Relaxed point defects in Na2LiGe3S4Se2 (P-1)

Each is one defect in a periodic cell, named by the atoms that it adds and removes. Nearby atoms may have rearranged, and its site needn't be the most stable one. Unless it was free, the lattice is the bulk crystal's, which may come from another functional.

Ge in place of one Se atom (Ge19Li6Na12S24Se11, charge +2), loosely relaxed in r2SCAN:
72
Lattice="-0.7456 -5.6322 -10.2447 -10.448 -7.9751 -0.0573 -10.7398 8.1786 -0.0742" pbc="T T T"
Na -0.944 -5.506 -10.201
Na -15.18 -5.687 -10.143
S -16.164 -3.039 -9.585
S -12.562 -10.974 -9.482
Ge -18.24 -3.648 -9.527
S -9.372 -3.117 -9.481
Se -17.538 -7.757 -9.405
Se -13.936 0.518 -9.288
Ge -4.151 -3.723 -9.22
Se -10.287 -7.181 -9.1
Ge -11.642 -3.367 -8.985
Li -16.731 -0.685 -8.638
Ge -18.65 -5.811 -8.485
Li -13.086 -8.724 -8.405
Ge -4.458 -5.896 -8.175
Ge -11.738 -5.622 -8.042
Li -9.639 -0.875 -8.01
S -10.266 1.619 -8.042
Se -8.763 -10.466 -7.934
S -6.527 -6.437 -7.807
S -13.753 -6.297 -7.662
Se -5.428 -2.453 -7.634
Se -12.399 -1.964 -7.281
Na -0.891 -3.986 -6.946
Na -14.968 -3.812 -6.896
Na -7.864 -4.14 -6.688
S -17.489 -5.304 -6.559
S -3.346 -5.428 -6.232
S -10.54 -5.168 -6.158
Ge -18.755 -3.461 -6.041
S -11.988 -9.393 -5.919
S -15.591 -1.263 -5.941
S -8.551 -1.482 -5.836
Ge -4.653 -3.636 -5.65
Ge -11.755 -3.383 -5.392
Na -9.2 1.207 -5.42
Na -16.324 1.311 -5.193
Na -12.697 -6.729 -5.079
Ge -17.313 -1.906 -4.839
S -9.923 3.858 -4.69
Ge -3.174 -2.037 -4.585
Ge -10.166 -1.825 -4.42
S -6.267 -4.283 -4.349
S -13.418 -4.068 -4.219
S -18.693 -0.166 -4.249
S -4.452 -0.222 -4.018
S -11.32 0.12 -3.997
Na -10.466 -9.673 -3.613
Na -6.84 -1.689 -3.418
Na -14.029 -1.425 -3.419
Li -8.131 3.175 -3.178
Se -16.661 -3.159 -2.807
S -7.929 0.839 -2.732
Se -13.236 4.896 -2.65
S -11.745 -7.19 -2.486
Se -9.405 -2.828 -2.352
S -15.615 0.707 -2.444
Ge -17.718 0.258 -2.249
Ge -10.029 0.719 -2.178
Ge -3.369 0.25 -2.058
Li -5.239 -4.805 -1.959
Li -12.328 -4.651 -1.794
Se -8.138 -6.093 -1.196
Ge -18.008 -1.985 -1.226
S -9.722 5.278 -1.195
Ge -3.716 -1.911 -1.019
Se -4.65 2.02 -1.036
S -5.791 -2.511 -0.852
S -12.739 -2.049 -0.887
Ge -10.691 -1.388 -0.944
Ge -10.167 2.992 -0.906
Na -6.95 0.034 -0.067

Ge in place of one Se atom (Ge19Li6Na12S24Se11, charge +4), relaxed in r2SCAN:
72
Lattice="-0.7456 -5.6322 -10.2447 -10.448 -7.9751 -0.0573 -10.7398 8.1786 -0.0742" pbc="T T T"
Na -15.043 -5.615 -10.279
Na -7.901 -5.669 -10.195
S -12.507 -11.06 -9.482
S -16.213 -2.969 -9.416
S -8.983 -3.006 -9.422
Se -13.933 0.648 -9.381
Se -10.312 -7.556 -9.297
Ge -18.277 -3.595 -9.265
Ge -11.079 -3.566 -9.323
Se -17.481 -7.569 -9.214
Ge -4.088 -3.73 -9.203
Li -13.054 -8.645 -8.814
Ge -11.541 -5.742 -8.321
Ge -18.704 -5.74 -8.228
Ge -4.492 -5.857 -8.113
Li -9.64 -0.856 -8.065
Li -16.761 -0.83 -8.101
S -13.618 -6.248 -7.972
S -10.32 1.691 -7.851
S -6.529 -6.474 -7.766
Se -12.324 -2.194 -7.814
Se -8.767 -10.412 -7.611
Se -5.351 -2.41 -7.582
Na -0.924 -3.994 -6.983
Na -14.96 -3.877 -6.97
Na -7.923 -4.008 -6.829
S -10.467 -5.285 -6.36
S -17.594 -5.273 -6.257
S -12.07 -9.237 -6.14
S -3.353 -5.45 -6.149
S -8.517 -1.373 -5.873
Ge -11.723 -3.439 -5.804
S -15.653 -1.344 -5.841
Ge -18.776 -3.418 -5.725
Ge -4.743 -3.755 -5.603
Na -12.786 -6.558 -5.335
Ge -3.46 -1.733 -5.174
Na -9.282 1.237 -5.188
Na -16.314 1.294 -5.141
Ge -10.224 -1.93 -4.662
S -13.399 -4.005 -4.556
Ge -17.293 -1.905 -4.568
S -10.195 3.976 -4.501
S -6.346 -4.257 -4.311
S -4.601 -0.017 -4.206
S -18.542 -0.055 -4.078
S -11.482 -0.08 -4.13
Na -10.411 -8.935 -4.001
Na -7.022 -1.616 -3.461
Na -13.997 -1.445 -3.478
S -11.788 -7.024 -2.627
Se -9.607 -3.153 -2.647
Se -16.641 -3.133 -2.56
S -8.257 0.788 -2.542
S -15.441 0.878 -2.45
Ge -11.095 4.597 -2.398
Li -12.24 -4.451 -2.315
Ge -3.361 0.301 -2.302
Ge -10.353 0.351 -2.203
Ge -17.525 0.423 -2.096
Li -8.075 2.988 -1.606
Li -16.046 3.167 -1.635
Se -11.555 2.234 -1.214
Ge -17.866 -1.752 -1.066
Ge -10.815 -1.771 -1.108
Se -8.024 -5.969 -1.027
S -5.769 -2.515 -1.007
S -12.894 -2.364 -0.992
Se -4.719 1.79 -0.985
Ge -3.871 -1.639 -0.92
S -9.629 5.687 -0.942
Na -10.535 -7.86 -0.092

Ge in place of one Se atom (Ge19Li6Na12S24Se11, charge +6), loosely relaxed in r2SCAN:
72
Lattice="-0.7456 -5.6322 -10.2447 -10.448 -7.9751 -0.0573 -10.7398 8.1786 -0.0742" pbc="T T T"
Na -14.993 -5.756 -10.306
Na -7.978 -5.632 -10.177
S -12.59 -11.025 -9.706
Ge -4.114 -3.858 -9.373
S -9.058 -2.999 -9.371
S -16.191 -2.243 -9.449
Se -10.369 -7.509 -9.277
Ge -18.273 -3.314 -9.286
Ge -11.157 -3.55 -9.243
Se -13.464 0.673 -9.242
Se -17.427 -7.43 -9.124
Li -13.206 -8.665 -8.828
Ge -4.389 -5.998 -8.282
Ge -11.628 -5.741 -8.263
Ge -18.553 -5.541 -8.183
Li -9.747 -0.815 -8.086
S -10.204 1.987 -7.99
S -6.456 -6.544 -7.931
S -13.722 -6.202 -7.927
Se -5.446 -2.542 -7.825
Se -12.408 -2.231 -7.694
Li -17.047 -0.713 -7.661
Se -8.776 -10.259 -7.521
Na -1.027 -3.881 -7.177
Na -8.033 -3.986 -6.874
Na -14.914 -3.963 -6.655
S -12.183 -9.174 -6.378
S -3.35 -5.491 -6.279
S -10.533 -5.332 -6.31
S -17.685 -5.129 -6.115
Ge -4.762 -3.799 -5.86
S -8.624 -1.307 -5.933
Ge -11.755 -3.484 -5.696
S -15.733 -1.429 -5.742
Ge -18.907 -3.293 -5.579
Na -12.92 -6.6 -5.253
Ge -3.467 -1.835 -5.32
Na -16.309 1.271 -5.219
Na -9.423 1.303 -5.247
Ge -10.273 -1.891 -4.651
S -6.384 -4.216 -4.516
S -13.379 -4.059 -4.384
Ge -17.36 -1.864 -4.4
S -10.475 4.305 -4.366
Na -10.406 -8.897 -4.35
S -4.586 -0.32 -4.095
S -11.544 -0.039 -4.119
S -18.558 0.021 -3.97
Na -7.131 -1.557 -3.638
Na -13.985 -1.465 -3.454
S -11.764 -7.264 -2.689
Se -9.567 -3.052 -2.624
S -8.302 0.843 -2.592
Li -5.401 -5.04 -2.5
Se -16.71 -3.083 -2.409
S -15.456 0.867 -2.356
Ge -3.273 -0.076 -2.237
Ge -10.388 0.401 -2.208
Li -12.266 -4.621 -2.086
Ge -11.097 4.65 -2.114
Ge -17.553 0.484 -1.99
Li -7.955 2.909 -1.503
Se -11.599 2.312 -1.18
Ge -2.817 -2.322 -1.076
Ge -10.84 -1.729 -1.094
Se -4.713 1.459 -1.122
Se -7.958 -5.764 -1.041
S -12.908 -2.346 -0.999
Ge -17.92 -1.68 -0.927
S -4.81 -3.474 -0.768
S -9.693 5.747 -0.659
Na -10.443 -7.696 -0.203

Ge in place of one Se atom (Ge19Li6Na12S24Se11, charge -2), loosely relaxed in r2SCAN:
72
Lattice="-0.7456 -5.6322 -10.2447 -10.448 -7.9751 -0.0573 -10.7398 8.1786 -0.0742" pbc="T T T"
Na -15.062 -5.758 -10.212
S -12.417 -11.117 -9.551
Ge -18.217 -3.57 -9.365
Ge -11.284 -3.381 -9.421
S -16.116 -3.086 -9.431
S -9.117 -2.936 -9.42
Se -17.435 -7.531 -9.313
Se -10.33 -7.386 -9.3
Ge -4.048 -3.723 -9.287
Se -13.876 0.553 -9.255
Li -16.518 -0.661 -8.585
Li -12.942 -8.788 -8.352
Ge -18.648 -5.717 -8.31
Ge -11.547 -5.566 -8.295
Ge -4.412 -5.846 -8.204
Li -9.652 -0.856 -8.088
S -6.493 -6.409 -7.883
S -10.255 1.701 -7.861
Se -8.742 -10.395 -7.768
S -13.585 -6.233 -7.839
Se -5.234 -2.346 -7.743
Se -12.324 -2.18 -7.567
Na -0.879 -3.955 -6.915
Na -14.87 -3.86 -6.914
Na -7.823 -3.868 -6.948
S -17.521 -5.242 -6.369
S -10.382 -5.253 -6.324
S -3.328 -5.395 -6.248
S -11.962 -9.338 -6.07
S -15.617 -1.294 -5.903
Ge -18.815 -3.42 -5.835
S -8.52 -1.289 -5.822
Ge -11.629 -3.476 -5.656
Ge -4.516 -3.473 -5.634
Na -5.572 -6.795 -5.198
Na -12.628 -6.75 -5.249
Na -9.297 1.324 -5.14
Ge -17.316 -1.878 -4.706
Ge -10.192 -1.881 -4.556
S -6.27 -4.167 -4.498
S -10.03 3.964 -4.547
S -13.303 -4.117 -4.426
Ge -2.962 -1.967 -4.414
S -18.586 -0.041 -4.167
S -11.574 -0.113 -4.146
S -4.476 -0.103 -4.11
Na -10.436 -9.635 -3.554
Na -6.912 -1.557 -3.408
Na -14.032 -1.549 -3.443
Se -16.681 -3.091 -2.674
S -11.69 -7.224 -2.581
Se -9.526 -2.949 -2.516
S -15.417 0.902 -2.542
S -8.514 0.96 -2.468
Li -5.205 -4.74 -2.186
Ge -3.3 0.085 -2.193
Ge -17.501 0.421 -2.201
Se -12.884 4.224 -2.177
Ge -10.696 0.69 -2.141
Li -12.303 -4.697 -1.978
Li -8.703 3.374 -1.828
Se -7.966 -5.946 -1.122
Ge -3.48 -2.155 -1.13
Ge -17.934 -1.716 -1.14
Ge -10.891 -1.547 -1.091
Se -4.563 1.871 -1.081
S -5.614 -2.589 -0.958
S -9.559 5.684 -1.039
S -12.899 -2.401 -0.932
Ge -12.397 2.122 -0.876
Na -7.134 0.099 -0.06
Na -0.054 -0.045 -0.031

Ge in place of one Se atom (Ge19Li6Na12S24Se11, charge +1, atomic moments summing to 0.6 μB), relaxed in r2SCAN:
72
Lattice="-0.7456 -5.6322 -10.2447 -10.448 -7.9751 -0.0573 -10.7398 8.1786 -0.0742" pbc="T T T"
Na -15.141 -5.711 -10.17
Na -0.839 -5.57 -10.23
S -9.504 -3.026 -9.67
S -12.504 -11.025 -9.474
S -16.13 -3.065 -9.504
Se -17.503 -7.657 -9.353
Ge -18.217 -3.632 -9.428
Se -13.945 0.507 -9.275
Se -10.315 -7.275 -9.177
Ge -4.109 -3.722 -9.234
Ge -11.723 -3.423 -9.19
Li -16.684 -0.696 -8.587
Li -12.983 -8.734 -8.408
Ge -18.652 -5.781 -8.375
Ge -4.452 -5.885 -8.192
Ge -11.721 -5.64 -8.152
Li -9.792 -0.903 -8.062
S -10.27 1.677 -7.91
Se -8.734 -10.439 -7.834
S -6.526 -6.415 -7.828
S -13.727 -6.339 -7.71
Se -5.379 -2.441 -7.65
Se -12.45 -2.071 -7.388
Na -0.849 -4.009 -6.911
Na -14.959 -3.857 -6.874
Na -7.858 -4.101 -6.722
S -17.493 -5.287 -6.447
S -10.523 -5.206 -6.258
S -3.334 -5.432 -6.245
S -11.936 -9.412 -5.894
Ge -18.749 -3.44 -5.928
S -8.595 -1.485 -5.899
S -15.587 -1.285 -5.907
Ge -4.628 -3.632 -5.664
Ge -11.768 -3.444 -5.502
Na -9.244 1.189 -5.327
Na -16.301 1.317 -5.219
Na -12.671 -6.748 -5.12
Ge -17.303 -1.876 -4.759
Ge -3.139 -2.053 -4.582
Ge -10.213 -1.892 -4.496
S -9.897 3.883 -4.547
S -6.258 -4.266 -4.38
S -13.421 -4.119 -4.291
S -18.616 -0.082 -4.194
S -4.439 -0.254 -4.015
S -11.411 -0.003 -4.035
Na -10.404 -9.605 -3.54
Na -6.904 -1.715 -3.43
Na -14.001 -1.462 -3.427
Li -8.112 3.081 -3.025
Se -16.706 -3.114 -2.712
S -8.067 0.721 -2.705
Se -13.218 4.908 -2.633
S -11.74 -7.174 -2.489
Se -9.502 -2.97 -2.455
S -15.476 0.82 -2.492
Ge -17.57 0.352 -2.214
Ge -10.205 0.687 -2.156
Ge -3.355 0.247 -2.061
Li -5.216 -4.803 -1.946
Li -12.294 -4.61 -1.854
Ge -17.994 -1.814 -1.16
Se -8.029 -6.023 -1.139
Ge -10.373 3.171 -1.113
Ge -3.716 -1.908 -1.009
Ge -10.756 -1.493 -1.031
Se -4.637 2.009 -1.036
S -9.698 5.68 -1.028
S -12.803 -2.193 -0.893
S -5.784 -2.531 -0.85
Na -7.044 0.022 -0.096

Ge in place of one Se atom (Ge19Li6Na12S24Se11, charge +3, atomic moments summing to 0.6 μB), loosely relaxed in r2SCAN:
72
Lattice="-0.7456 -5.6322 -10.2447 -10.448 -7.9751 -0.0573 -10.7398 8.1786 -0.0742" pbc="T T T"
Na -7.747 -5.673 -10.269
Na -15.038 -5.58 -10.277
S -12.529 -11.009 -9.479
S -16.214 -3.021 -9.439
S -8.998 -3.038 -9.382
Se -13.822 0.628 -9.379
Se -10.335 -7.557 -9.258
Ge -4.123 -3.712 -9.261
Ge -18.288 -3.599 -9.279
Ge -11.095 -3.59 -9.273
Se -17.487 -7.551 -9.243
Li -13.13 -8.661 -8.741
Ge -4.451 -5.893 -8.255
Ge -11.565 -5.76 -8.265
Li -16.642 -0.757 -8.316
Ge -18.726 -5.739 -8.237
Li -9.643 -0.869 -8.042
S -13.649 -6.247 -7.924
S -6.496 -6.485 -7.847
Se -12.327 -2.211 -7.762
S -10.333 1.681 -7.842
Se -5.413 -2.433 -7.654
Se -8.793 -10.412 -7.647
Na -0.962 -3.956 -6.992
Na -14.977 -3.865 -6.96
Na -7.926 -4.052 -6.85
S -3.357 -5.415 -6.258
S -17.613 -5.268 -6.266
S -10.495 -5.31 -6.301
S -12.104 -9.251 -6.058
S -15.661 -1.33 -5.897
Ge -18.794 -3.401 -5.756
S -8.529 -1.396 -5.837
Ge -4.754 -3.724 -5.698
Ge -11.741 -3.456 -5.747
Na -12.856 -6.576 -5.258
Na -9.297 1.241 -5.179
Na -16.283 1.314 -5.225
Ge -3.429 -1.785 -4.964
Ge -17.302 -1.877 -4.621
Ge -10.23 -1.946 -4.617
S -13.438 -3.997 -4.52
S -10.207 4.024 -4.516
S -6.349 -4.273 -4.392
S -11.485 -0.086 -4.09
S -4.596 -0.062 -4.118
S -18.532 -0.017 -4.118
Na -10.408 -8.873 -3.972
Na -14.024 -1.43 -3.481
Na -6.985 -1.682 -3.395
S -11.79 -6.982 -2.613
Se -9.616 -3.153 -2.597
Se -16.649 -3.103 -2.606
S -8.264 0.794 -2.534
S -15.44 0.912 -2.482
Ge -11.097 4.59 -2.379
Li -12.374 -4.525 -2.176
Ge -10.353 0.345 -2.161
Ge -3.351 0.272 -2.176
Ge -17.519 0.448 -2.132
Li -16.113 3.27 -1.692
Li -8.019 2.965 -1.539
Ge -3.575 -1.956 -1.164
Se -11.569 2.216 -1.162
Ge -10.831 -1.772 -1.068
Ge -17.868 -1.726 -1.101
Se -4.663 1.98 -1.066
Se -8.038 -5.973 -1.038
S -5.653 -2.501 -0.956
S -12.924 -2.316 -0.966
S -9.614 5.683 -0.928
Na -10.578 -7.845 -0.083

Ge in place of one Se atom (Ge19Li6Na12S24Se11, charge +5, atomic moments summing to 0.7 μB), loosely relaxed in r2SCAN:
72
Lattice="-0.7456 -5.6322 -10.2447 -10.448 -7.9751 -0.0573 -10.7398 8.1786 -0.0742" pbc="T T T"
Na -14.942 -5.695 -10.327
Na -7.936 -5.601 -10.178
S -12.583 -11.036 -9.656
S -16.235 -2.295 -9.531
Ge -4.132 -3.831 -9.355
S -9.054 -3.032 -9.355
Se -10.36 -7.521 -9.261
Ge -18.304 -3.34 -9.341
Se -17.388 -7.416 -9.192
Ge -11.155 -3.579 -9.233
Se -13.559 0.642 -9.198
Li -13.189 -8.673 -8.809
Ge -4.409 -5.974 -8.271
Ge -11.617 -5.754 -8.237
Ge -18.543 -5.556 -8.238
Li -9.745 -0.812 -8.118
S -10.186 1.974 -7.953
S -6.476 -6.525 -7.904
S -13.715 -6.211 -7.909
Se -5.458 -2.509 -7.803
Se -12.398 -2.245 -7.689
Li -16.992 -0.72 -7.716
Se -8.732 -10.232 -7.597
Na -0.98 -3.865 -7.118
Na -8.03 -4 -6.872
Na -14.886 -3.927 -6.676
S -12.191 -9.175 -6.306
S -3.36 -5.443 -6.274
S -10.53 -5.343 -6.276
S -17.575 -5.123 -6.226
S -8.626 -1.3 -5.941
Ge -4.773 -3.759 -5.842
S -15.669 -1.376 -5.766
Ge -11.747 -3.486 -5.682
Ge -18.84 -3.314 -5.683
Ge -3.492 -1.8 -5.253
Na -12.922 -6.603 -5.197
Na -16.297 1.294 -5.218
Na -9.361 1.342 -5.23
Ge -10.266 -1.884 -4.647
S -6.402 -4.207 -4.512
Ge -17.33 -1.868 -4.48
S -10.304 4.204 -4.499
S -13.378 -4.049 -4.372
Na -10.422 -8.959 -4.259
S -4.618 -0.279 -4.067
S -11.525 -0.031 -4.107
S -18.553 0.004 -4.029
Na -7.134 -1.55 -3.643
Na -13.991 -1.453 -3.441
S -11.812 -7.304 -2.63
Se -9.557 -3.052 -2.626
S -8.295 0.846 -2.563
Li -5.465 -4.994 -2.455
Se -16.685 -3.081 -2.473
S -15.463 0.904 -2.379
Ge -10.385 0.396 -2.184
Ge -11.089 4.632 -2.207
Ge -3.338 -0.1 -2.139
Li -12.313 -4.672 -2.037
Ge -17.558 0.469 -2.041
Li -7.985 2.952 -1.499
Se -8.006 -5.81 -1.087
Ge -2.949 -2.37 -1.051
Ge -10.825 -1.733 -1.086
Se -4.714 1.596 -1.118
Se -11.613 2.259 -1.14
S -12.898 -2.341 -0.983
Ge -17.904 -1.693 -0.982
S -5.046 -3.385 -0.701
S -9.625 5.672 -0.682
Na -10.503 -7.793 -0.156

Ge in place of one Se atom (Ge19Li6Na12S24Se11, charge -1, atomic moments summing to 0.4 μB), relaxed in r2SCAN:
72
Lattice="-0.7456 -5.6322 -10.2447 -10.448 -7.9751 -0.0573 -10.7398 8.1786 -0.0742" pbc="T T T"
Na -14.971 -5.645 -10.254
Na -7.933 -5.586 -10.261
S -12.432 -11.116 -9.492
S -16.11 -3.029 -9.495
Ge -18.192 -3.582 -9.361
Ge -11.235 -3.478 -9.418
S -9.067 -3.021 -9.38
Se -17.367 -7.521 -9.313
Se -10.325 -7.469 -9.264
Ge -4.057 -3.731 -9.286
Se -13.944 0.499 -9.31
Li -12.897 -8.684 -8.539
Li -16.668 -0.72 -8.488
Ge -18.598 -5.729 -8.298
Ge -11.537 -5.627 -8.272
Ge -4.442 -5.878 -8.227
Li -9.636 -0.891 -8.113
S -10.213 1.702 -7.864
Se -8.675 -10.379 -7.753
S -6.508 -6.41 -7.836
S -13.588 -6.266 -7.832
Se -5.329 -2.41 -7.735
Se -12.315 -2.229 -7.618
Na -0.813 -3.979 -6.922
Na -7.897 -3.931 -6.904
Na -14.879 -3.842 -6.95
S -17.488 -5.246 -6.355
S -3.339 -5.404 -6.272
S -10.397 -5.301 -6.289
S -11.939 -9.365 -5.949
S -15.618 -1.302 -5.902
Ge -18.796 -3.436 -5.812
S -8.517 -1.331 -5.828
Ge -4.629 -3.581 -5.722
Ge -11.645 -3.497 -5.677
Na -12.621 -6.729 -5.224
Na -16.312 1.344 -5.236
Na -9.273 1.307 -5.143
Ge -17.302 -1.892 -4.685
Ge -3.144 -1.997 -4.64
Ge -10.195 -1.924 -4.572
S -10.034 3.944 -4.56
S -6.281 -4.183 -4.455
S -13.32 -4.112 -4.434
S -4.442 -0.186 -4.065
S -18.579 -0.058 -4.144
S -11.525 -0.141 -4.113
Na -21.109 -1.477 -3.55
Na -6.997 -1.567 -3.379
Na -14.023 -1.535 -3.437
Se -16.635 -3.085 -2.664
Se -13.223 4.923 -2.704
Se -9.555 -3.069 -2.551
S -11.702 -7.206 -2.545
S -15.41 0.915 -2.541
S -8.401 0.885 -2.48
Ge -17.486 0.403 -2.183
Ge -3.325 0.248 -2.117
Ge -10.57 0.601 -2.122
Li -5.257 -4.744 -2.034
Li -12.249 -4.598 -2.022
Li -8.662 3.257 -1.656
Se -7.963 -5.968 -1.104
Ge -3.709 -1.904 -1.056
Ge -17.897 -1.738 -1.12
Ge -10.834 -1.618 -1.093
Se -4.581 2.017 -1.09
Ge -12.06 2.299 -1.091
S -9.516 5.63 -0.977
S -5.787 -2.49 -0.893
S -12.872 -2.396 -0.896
Na -10.738 8.139 -0.093

Ge in place of one S atom (Ge19Li6Na12S23Se12, charge +2), loosely relaxed in r2SCAN:
72
Lattice="-0.7456 -5.6322 -10.2447 -10.448 -7.9751 -0.0573 -10.7398 8.1786 -0.0742" pbc="T T T"
Na -11.503 2.309 -10.289
S -13.365 -7.838 -10.091
S -12.305 -11.345 -9.577
Ge -18.248 -3.579 -9.364
S -9.176 -3.094 -9.355
S -16.172 -2.98 -9.434
Se -13.997 0.501 -9.407
Se -17.28 -7.426 -9.335
Ge -4.008 -3.713 -9.34
Se -9.813 -7.329 -9.206
Ge -11.232 -3.749 -9.159
Li -11.268 -9.489 -8.552
Li -16.712 -0.657 -8.473
Li -9.712 -0.804 -8.444
Ge -4.466 -5.858 -8.307
Ge -18.609 -5.722 -8.28
S -6.544 -6.327 -7.951
Ge -11.461 -5.94 -8.036
Se -5.286 -2.339 -7.862
S -10.205 1.628 -7.849
Se -8.749 -10.388 -7.74
Ge -13.6 -7.417 -7.736
Se -12.505 -2.348 -7.682
Na -11.578 3.904 -6.985
Na -7.943 -3.856 -6.927
Na -15.157 -3.688 -6.85
S -12.206 -8.986 -6.329
S -3.406 -5.38 -6.321
S -17.574 -5.227 -6.298
S -10.389 -5.202 -6.144
S -15.785 -1.165 -5.984
Ge -4.682 -3.54 -5.854
Ge -18.879 -3.411 -5.782
Ge -11.813 -3.463 -5.667
S -8.701 -1.342 -5.721
Na -5.763 -6.729 -5.243
Na -9.409 1.302 -5.151
Na -12.416 -6.581 -4.912
Ge -3.275 -1.879 -4.777
Ge -17.411 -1.806 -4.702
S -6.327 -4.062 -4.561
S -13.5 -4.114 -4.474
Ge -10.374 -1.92 -4.496
S -10.156 3.999 -4.543
S -18.704 -0.01 -4.119
S -4.429 -0.035 -4.145
S -11.67 -0.128 -3.891
Na -14.244 -1.419 -3.677
Na -7.041 -1.512 -3.447
Na -21.035 -1.515 -3.334
Se -2.474 -3.096 -2.829
Se -16.638 -3.015 -2.729
S -15.494 1.024 -2.672
S -11.634 -7.32 -2.507
S -8.453 0.938 -2.508
Se -9.866 -3.194 -2.436
Li -5.421 -4.681 -2.18
Ge -17.54 0.454 -2.204
Ge -3.315 0.289 -2.149
Ge -10.5 0.421 -2.026
Li -9.02 3.371 -1.957
Li -12.012 -4.952 -1.85
Ge -3.757 -1.868 -1.158
Se -4.421 2.186 -1.189
Se -8.009 -5.937 -1.096
Ge -17.837 -1.701 -1.123
S -5.825 -2.451 -1.012
Se -11.757 2.145 -0.976
S -9.436 5.588 -0.863
Ge -10.612 -1.662 -0.765
Na -14.261 0.371 -0.285
Na -6.97 0.287 -0.13

Ge in place of one S atom (Ge19Li6Na12S23Se12, charge +4), loosely relaxed in r2SCAN:
72
Lattice="-0.7456 -5.6322 -10.2447 -10.448 -7.9751 -0.0573 -10.7398 8.1786 -0.0742" pbc="T T T"
S -12.087 -11.153 -9.487
Ge -18.314 -3.6 -9.376
S -9.049 -3.131 -9.421
S -16.26 -2.919 -9.39
Se -10.368 -7.675 -9.282
Se -17.205 -7.402 -9.32
Ge -11.14 -3.693 -9.306
Ge -3.852 -3.702 -9.324
Se -13.926 0.454 -9.123
Li -14.413 -8.125 -8.998
Li -16.697 -0.6 -8.361
Li -9.565 -0.91 -8.282
Ge -11.567 -5.812 -8.2
Ge -4.334 -5.843 -8.205
Ge -18.559 -5.733 -8.231
Ge -11.358 -9.584 -7.863
S -10.117 1.503 -7.862
S -13.646 -6.285 -7.777
S -6.43 -6.152 -7.796
Se -12.367 -2.349 -7.767
Se -5.111 -2.306 -7.839
Se -8.784 -10.307 -7.724
Na -7.948 -3.885 -6.949
Na -15.013 -3.777 -6.912
Na -11.429 3.585 -6.903
S -10.46 -5.404 -6.255
S -3.226 -5.429 -6.259
S -17.542 -5.149 -6.283
Ge -4.218 -3.458 -5.976
S -15.718 -1.187 -5.969
Ge -11.726 -3.536 -5.751
S -8.515 -1.4 -5.829
Ge -18.886 -3.375 -5.704
Na -12.774 -6.704 -5.121
Na -5.588 -6.732 -5.112
Na -9.231 1.288 -5.135
Ge -10.24 -1.969 -4.655
Ge -17.347 -1.784 -4.685
S -13.424 -4.071 -4.52
S -10.189 4.017 -4.547
S -5.77 -3.682 -4.32
S -11.504 -0.131 -4.102
S -18.631 0.013 -4.101
Ge -3.871 -2.375 -3.956
S -4.457 -0.226 -3.866
Na -14.101 -1.407 -3.561
Na -21.013 -1.548 -3.253
Na -7.152 -1.43 -3.31
Se -16.585 -3.032 -2.738
Se -9.653 -3.217 -2.637
S -15.442 1.065 -2.568
S -11.613 -7.256 -2.537
S -8.375 0.904 -2.467
Li -12.295 -4.573 -2.351
Se -13.235 4.875 -2.394
Ge -17.487 0.453 -2.174
Ge -10.444 0.352 -2.142
Ge -3.208 0.229 -1.979
Li -8.714 3.268 -1.628
Li -15.854 3.353 -1.572
Se -8.049 -5.974 -1.094
Ge -10.892 -1.827 -1.145
Ge -17.778 -1.721 -1.127
Se -11.689 2.092 -1.077
Se -4.308 2.179 -1.11
S -12.978 -2.397 -1.031
S -5.801 -2.391 -0.793
Ge -3.71 -1.862 -0.808
S -9.362 5.55 -0.843
Na -20.957 0.026 -0.174
Na -6.881 0.215 -0.086
Na -14.145 0.361 -0.14

Ge in place of one S atom (Ge19Li6Na12S23Se12, charge -2), relaxed in r2SCAN:
72
Lattice="-0.7456 -5.6322 -10.2447 -10.448 -7.9751 -0.0573 -10.7398 8.1786 -0.0742" pbc="T T T"
Na -14.882 -5.535 -10.314
Na -0.898 -5.676 -10.199
S -9.051 -3.04 -9.466
S -12.408 -11.049 -9.398
S -16.111 -3.054 -9.422
Se -10.27 -7.559 -9.301
Se -17.373 -7.534 -9.303
Ge -18.2 -3.587 -9.335
Ge -11.131 -3.624 -9.332
Se -13.983 0.549 -9.295
Ge -4.05 -3.669 -9.224
Li -16.556 -0.575 -8.727
Ge -11.506 -5.781 -8.28
Ge -18.607 -5.734 -8.289
Li -9.577 -0.811 -8.293
Ge -4.41 -5.832 -8.186
Li -12.939 -8.934 -8.055
S -13.551 -6.337 -7.857
S -6.504 -6.35 -7.842
Se -12.369 -2.278 -7.772
S -10.218 1.687 -7.83
Se -8.762 -10.46 -7.716
Se -5.259 -2.352 -7.641
Na -14.94 -3.914 -6.919
Na -7.779 -3.915 -6.926
Na -0.865 -4.019 -6.799
S -17.492 -5.264 -6.336
S -10.381 -5.281 -6.34
S -3.328 -5.428 -6.221
S -11.88 -9.438 -5.856
S -8.555 -1.358 -5.892
S -15.623 -1.288 -5.921
Ge -11.705 -3.492 -5.761
Ge -18.789 -3.445 -5.781
Ge -4.534 -3.532 -5.593
Na -16.325 1.359 -5.26
Na -9.218 1.275 -5.17
Na -12.515 -6.767 -5.149
Ge -17.298 -1.869 -4.691
Ge -10.228 -1.931 -4.65
Ge -3.278 -1.724 -4.563
S -6.28 -4.226 -4.453
S -13.357 -4.112 -4.524
Ge -4.855 0.151 -4.376
S -9.968 3.907 -4.441
S -18.583 -0.052 -4.122
S -11.504 -0.099 -4.107
Na -14.052 -1.522 -3.489
Na -10.502 -9.643 -3.38
Na -6.99 -1.683 -3.35
Se -16.646 -3.08 -2.678
Se -2.625 -3.154 -2.599
Se -9.573 -3.132 -2.639
S -8.334 0.849 -2.517
S -15.398 0.936 -2.547
S -11.808 -7.166 -2.425
Ge -3.579 0.463 -2.372
Li -5.128 -4.54 -2.172
Ge -17.47 0.424 -2.176
Ge -10.413 0.367 -2.137
Li -8.948 3.379 -2.015
Li -12.41 -4.764 -1.889
Se -7.987 -6 -1.063
Ge -10.826 -1.785 -1.092
Ge -17.883 -1.724 -1.121
Ge -3.81 -1.67 -1.104
Se -11.646 2.189 -1.14
S -12.902 -2.358 -0.993
Se -4.58 2.229 -0.957
S -9.51 5.667 -0.93
S -5.842 -2.51 -0.82
Na -6.962 0.082 -0.098
